Relaxed surfaces of Pd39Ca4La6IrAl10 (Pmm2)

Miller indices refer to the conventional cell with roughly a = 20.9 Å, b = 4.2 Å, c = 11.5 Å. A slab's termination, or an adsorbate's site, needn't be the most stable one. Unless it was free, the lattice is the bulk crystal's, which may come from another functional.

A (001) slab (10 Al, 4 Ca, 1 Ir, 6 La and 39 Pd atoms), relaxed in r2SCAN with the first 20 atoms held:
60
Lattice="4.1765 0 0 0 20.8381 0 0 0 25.0495" pbc="T T F"
Ca 0 2.008 11.936
Ca 0 18.83 11.936
Pd 2.088 0 12.015
Pd 2.088 4.086 12.025
La 0 6.143 11.953
Pd 2.088 8.299 12.047
La 0 10.419 12.019
Pd 2.088 12.54 12.047
La 0 14.696 11.953
Pd 2.088 16.752 12.025
Pd 0 0 14.163
Pd 2.088 2.053 14.163
Pd 0 4.094 14.183
Pd 2.088 6.205 14.198
Pd 0 8.282 14.17
Ir 2.088 10.419 14.225
Pd 0 12.556 14.17
Pd 2.088 14.633 14.198
Pd 0 16.745 14.183
Pd 2.088 18.785 14.163
La 0 6.202 7.687
La 0 10.419 7.654
La 0 14.636 7.687
Ca 0 2.022 7.76
Ca 0 18.816 7.76
Pd 2.088 4.193 8.125
Pd 2.088 8.332 8.058
Pd 2.088 12.506 8.058
Pd 2.088 16.645 8.125
Pd 2.088 0 8.208
Pd 0 0 9.934
Pd 2.088 2.104 9.919
Pd 0 4.132 9.911
Pd 2.088 6.271 9.912
Pd 0 8.332 9.909
Pd 2.088 10.419 9.901
Pd 0 12.506 9.909
Pd 2.088 14.567 9.912
Pd 0 16.706 9.911
Pd 2.088 18.734 9.919
Al 2.088 0 15.702
Al 0 2.044 15.723
Al 2.088 4.125 15.722
Al 2.088 8.354 15.706
Al 0 10.419 15.689
Al 2.088 12.484 15.706
Al 2.088 16.713 15.722
Al 0 18.794 15.723
Al 0 6.215 15.753
Al 0 14.623 15.753
Pd 0 0 17.197
Pd 2.088 2.057 17.185
Pd 0 4.132 17.179
Pd 2.088 6.244 17.165
Pd 0 8.327 17.172
Pd 2.088 10.419 17.204
Pd 0 12.511 17.172
Pd 2.088 14.594 17.165
Pd 0 16.706 17.179
Pd 2.088 18.781 17.185

A (001) slab (10 Al, 4 Ca, 1 Ir, 6 La and 39 Pd atoms), relaxed in r2SCAN with the first 20 atoms held:
60
Lattice="4.1765 0 0 0 20.8381 0 0 0 25.06" pbc="T T F"
Pd 2.088 6.239 10.84
Pd 0 8.321 10.849
Pd 0 12.517 10.849
Pd 2.088 14.599 10.84
Pd 0 0 10.885
Pd 2.088 2.048 10.887
Pd 0 4.103 10.867
Pd 2.088 10.419 10.877
Pd 0 16.735 10.867
Pd 2.088 18.79 10.887
Pd 2.088 0 13.031
Pd 2.088 4.097 13.015
Pd 2.088 8.308 13.013
Pd 2.088 12.53 13.013
Pd 2.088 16.741 13.015
Ca 0 2.01 13.108
La 0 6.159 13.087
La 0 10.419 13.082
La 0 14.679 13.087
Ca 0 18.828 13.108
Pd 0 8.304 7.838
Pd 0 12.534 7.838
Pd 0 0 7.853
Pd 2.088 2.063 7.869
Pd 0 4.129 7.873
Pd 2.088 6.215 7.864
Ir 2.088 10.419 7.929
Pd 2.088 14.623 7.864
Pd 0 16.709 7.873
Pd 2.088 18.775 7.869
Al 0 10.419 9.242
Al 2.088 0 9.343
Al 0 2.044 9.328
Al 2.088 4.128 9.339
Al 0 6.222 9.282
Al 2.088 8.352 9.281
Al 2.088 12.486 9.281
Al 0 14.617 9.282
Al 2.088 16.71 9.339
Al 0 18.794 9.328
Pd 0 0 15.105
Pd 2.088 2.111 15.121
Pd 0 4.142 15.129
Pd 2.088 6.273 15.135
Pd 0 8.334 15.147
Pd 0 12.504 15.147
Pd 2.088 14.565 15.135
Pd 0 16.696 15.129
Pd 2.088 18.728 15.121
Pd 2.088 10.419 15.16
Pd 2.088 0 16.824
Pd 2.088 4.195 16.92
Pd 2.088 16.643 16.92
Pd 2.088 8.333 16.999
Pd 2.088 12.505 16.999
Ca 0 2.024 17.277
Ca 0 18.814 17.277
La 0 6.202 17.363
La 0 10.419 17.426
La 0 14.636 17.363

A (100) slab (10 Al, 4 Ca, 1 Ir, 6 La and 39 Pd atoms), relaxed in r2SCAN with the first 25 atoms held:
60
Lattice="4.1765 0 0 0 11.5355 0 0 0 34.4456" pbc="T T F"
Pd 2.088 2.101 13.959
Pd 0 4.258 13.967
Al 2.088 5.779 13.983
Pd 0 7.285 13.977
Pd 2.088 9.433 13.97
Pd 0 11.532 13.975
La 0 2.029 16.016
La 0 9.505 16.032
Pd 2.088 0.002 16.092
Pd 2.088 4.274 16.079
Al 0 5.768 16.059
Pd 2.088 7.259 16.113
Pd 0 0.007 18.185
Pd 2.088 2.123 18.172
Pd 0 4.246 18.155
Al 2.088 5.74 18.214
Pd 0 7.268 18.194
Pd 2.088 9.431 18.181
Pd 2.088 0.01 20.292
La 0 2.095 20.292
Ir 2.088 4.301 20.292
Al 0 5.704 20.292
Pd 2.088 7.296 20.292
La 0 9.501 20.292
Al 2.088 5.74 22.371
Ca 0 2.053 7.719
Al 0 5.772 7.747
Ca 0 9.488 7.718
Pd 2.088 4.342 7.95
Pd 2.088 7.2 7.951
Pd 2.088 0.004 8.186
Pd 2.088 2.191 9.796
Pd 2.088 9.352 9.797
Pd 0 0.002 9.866
Pd 0 4.231 9.883
Pd 0 7.312 9.883
Al 2.088 5.77 9.957
Pd 2.088 0 11.906
Ca 0 2.013 11.871
Al 0 5.773 11.905
Ca 0 9.526 11.874
Pd 2.088 4.225 11.958
Pd 2.088 7.321 11.955
Pd 0 0.009 22.388
Pd 2.088 2.118 22.396
Pd 0 4.25 22.427
Pd 0 7.263 22.383
Pd 2.088 9.436 22.383
Pd 2.088 7.264 24.434
Pd 2.088 0.001 24.493
Pd 2.088 4.268 24.479
Al 0 5.764 24.542
La 0 2.037 24.592
La 0 9.495 24.562
Pd 2.088 2.179 26.505
Pd 0 7.226 26.539
Pd 2.088 9.342 26.483
Pd 0 11.522 26.522
Pd 0 4.332 26.562
Al 2.088 5.784 26.633

A (102) slab (20 Al, 8 Ca, 2 Ir, 12 La and 78 Pd atoms), relaxed in r2SCAN with the first 60 atoms held:
120
Lattice="4.1765 0 0 0 43.2433 0 0 0 29.5829" pbc="T T F"
La 0 15.653 12.238
Pd 0 39.471 12.162
Pd 2.088 7 12.355
Pd 2.088 30.736 12.355
Al 2.088 0.658 12.527
Pd 0 22.283 12.511
Pd 2.088 13.6 12.734
Ca 0 28.71 12.823
Ir 2.088 37.426 12.785
Pd 0 5.025 12.9
Pd 2.088 20.245 13.081
Al 0 41.898 13.07
Pd 0 35.352 13.302
Pd 2.088 3.052 13.448
La 0 11.548 13.379
Pd 2.088 26.795 13.434
Pd 0 18.228 13.644
Al 2.088 39.813 13.618
Pd 2.088 9.542 13.859
Ca 0 24.839 13.894
Pd 2.088 33.358 13.883
Pd 0 1.066 13.977
Al 0 37.801 14.138
Pd 2.088 16.199 14.209
Pd 0 31.319 14.432
Ca 0 7.556 14.506
Pd 2.088 22.86 14.535
Pd 2.088 42.244 14.521
Al 2.088 35.807 14.727
Pd 0 14.167 14.768
Pd 2.088 5.598 14.967
La 0 20.859 15.013
Pd 2.088 29.347 14.957
Pd 0 40.239 15.085
Pd 2.088 12.148 15.322
Al 0 33.737 15.328
Pd 0 27.368 15.504
Ca 0 3.681 15.579
Pd 2.088 18.806 15.679
Pd 2.088 38.225 15.672
Pd 0 10.107 15.881
Al 2.088 31.74 15.893
Pd 2.088 1.645 16.045
Pd 2.088 25.389 16.052
La 0 16.755 16.218
Pd 0 36.196 16.204
Pd 2.088 8.132 16.431
Al 0 29.735 16.44
Pd 0 23.428 16.616
La 0 42.92 16.665
Pd 2.088 14.719 16.811
Pd 2.088 34.187 16.751
Pd 0 6.155 16.979
Al 2.088 27.776 16.978
Pd 2.088 21.397 17.194
Pd 2.088 40.83 17.167
La 0 12.616 17.295
Pd 0 32.136 17.346
Pd 2.088 4.177 17.526
Al 0 25.819 17.524
La 0 31.707 7.847
Pd 2.088 10.176 8.591
Pd 2.088 29.888 8.591
Ca 0 27.657 8.783
Pd 0 8.222 8.965
Pd 2.088 6.202 9.445
Pd 0 34.307 9.392
Pd 2.088 32.449 9.664
Pd 2.088 25.822 9.76
Al 0 10.669 9.883
Ca 0 23.752 9.867
Pd 0 4.21 9.972
Pd 0 30.254 10.334
Al 2.088 8.56 10.388
Pd 2.088 2.232 10.54
La 0 36.945 10.679
Pd 2.088 21.752 10.791
Pd 2.088 28.297 10.84
Al 0 6.566 10.857
La 0 19.723 10.92
Pd 0 0.232 11.105
Pd 2.088 34.952 11.219
Pd 2.088 10.965 11.298
Al 2.088 4.608 11.412
Pd 0 26.264 11.423
Pd 2.088 41.469 11.667
La 0 32.74 11.762
Al 0 2.637 11.94
Pd 0 8.946 11.873
Pd 2.088 17.776 11.877
Pd 2.088 24.237 11.972
Pd 2.088 10.562 17.591
Pd 0 19.448 17.685
Pd 2.088 30.145 17.861
Pd 2.088 36.699 18.011
La 0 38.709 17.964
Pd 0 2.219 18.084
Al 2.088 23.816 18.104
Ir 2.088 17.458 18.226
Pd 0 28.174 18.422
Pd 2.088 0.207 18.6
Ca 0 8.661 18.562
Pd 2.088 6.624 18.667
Pd 0 15.315 18.744
Al 0 21.835 18.703
Pd 2.088 26.199 18.957
Al 2.088 19.781 19.22
Pd 0 41.466 19.195
Pd 0 24.222 19.509
Ca 0 4.804 19.616
Pd 2.088 39.637 19.642
Al 0 17.76 19.655
Pd 2.088 2.66 19.828
Al 2.088 15.713 20.079
Pd 2.088 22.194 20.074
Pd 0 20.164 20.609
La 0 0.813 20.758
Pd 2.088 42.085 20.918
Pd 2.088 18.127 21.115
Pd 0 16.111 21.444

A (201) slab (20 Al, 8 Ca, 2 Ir, 12 La and 78 Pd atoms), relaxed in r2SCAN with the first 70 atoms held:
120
Lattice="4.1765 0 0 0 31.0886 0 0 0 33.0513" pbc="T T F"
Pd 0 3.295 12.435
Pd 2.088 15.942 12.444
Pd 2.088 18.89 12.368
La 0 0.216 12.537
Pd 2.088 12.955 12.62
Pd 0 28.429 12.689
Pd 2.088 9.991 12.758
Pd 2.088 6.991 12.894
Pd 0 22.541 12.899
Ca 0 25.538 12.897
Al 2.088 4.443 13.393
Al 0 20.043 13.38
La 0 14.509 13.922
Pd 0 17.537 13.896
Pd 2.088 1.924 13.995
Pd 2.088 29.98 14.112
Pd 0 11.555 14.177
Pd 2.088 27.057 14.213
Pd 2.088 24.133 14.337
Pd 0 5.564 14.432
La 0 8.627 14.372
Pd 2.088 21.169 14.42
Al 2.088 18.655 14.927
Al 0 3.02 15.011
Pd 2.088 16.133 15.473
Pd 0 0.497 15.552
Pd 2.088 13.134 15.585
Ca 0 28.521 15.594
Pd 2.088 10.145 15.743
Pd 0 25.682 15.736
Pd 2.088 7.161 15.892
Pd 0 19.777 15.932
Ca 0 22.843 15.881
Pd 2.088 4.162 15.971
Al 0 17.255 16.46
Al 2.088 1.637 16.559
Pd 0 14.72 16.996
La 0 11.692 17.14
Pd 2.088 27.233 17.137
Pd 2.088 30.203 17.053
Pd 0 8.73 17.304
Pd 2.088 24.306 17.258
Pd 2.088 21.375 17.367
La 0 5.775 17.536
Pd 2.088 18.326 17.499
Pd 0 2.75 17.574
Al 2.088 15.79 18.04
Al 0 0.238 18.097
Ir 2.088 13.329 18.618
Ca 0 25.829 18.574
Pd 0 28.827 18.577
Pd 2.088 10.291 18.732
Pd 0 22.93 18.778
Pd 2.088 7.324 18.854
La 0 20.047 18.945
Pd 2.088 4.34 19.018
Pd 2.088 1.387 19.112
Pd 0 16.937 19.05
Al 0 14.371 19.559
Al 2.088 29.962 19.602
Pd 2.088 27.451 20.1
Pd 0 11.856 20.167
Pd 2.088 24.502 20.176
La 0 8.777 20.269
Pd 0 5.901 20.421
Pd 2.088 21.515 20.352
Pd 2.088 18.552 20.49
Pd 0 0.013 20.631
Ca 0 3.01 20.629
Pd 2.088 15.552 20.626
Pd 0 23.373 8.057
Al 2.088 24.463 8.947
La 0 3.225 9.435
Pd 2.088 21.803 9.376
Pd 0 6.251 9.474
Pd 2.088 18.985 9.616
Pd 2.088 15.771 9.75
La 0 28.279 9.742
Pd 0 0.219 9.751
Pd 2.088 13.027 9.937
Pd 0 25.426 9.939
Al 2.088 7.336 10.331
Al 0 22.872 10.402
Ca 0 17.357 10.746
Pd 0 20.364 10.835
Pd 2.088 1.78 10.93
Ir 2.088 4.701 10.868
La 0 11.326 11.002
Pd 2.088 29.826 11.019
Pd 0 14.401 11.077
Pd 2.088 26.945 11.263
Pd 0 8.39 11.356
Pd 2.088 23.983 11.478
Al 0 5.815 11.85
Al 2.088 21.435 11.865
Al 2.088 13.004 21.092
Al 0 28.611 21.117
Pd 0 26.082 21.557
Pd 2.088 7.301 21.699
Pd 2.088 10.509 21.676
La 0 23.052 21.783
Pd 0 20.116 21.881
Pd 2.088 4.51 21.989
Pd 2.088 1.574 22.096
Pd 0 14.099 22.133
Pd 2.088 29.768 22.142
La 0 17.182 22.29
Al 2.088 27.249 22.595
Al 0 11.495 22.745
Pd 2.088 21.636 23.12
Pd 2.088 24.77 23.117
Pd 2.088 18.865 23.228
Pd 0 3.119 23.323
Ca 0 5.99 23.33
Pd 2.088 15.498 23.405
Pd 2.088 12.692 23.487
Ca 0 0.304 23.643
Pd 0 28.327 23.612
Al 0 25.758 24.167
Pd 2.088 26.891 24.975
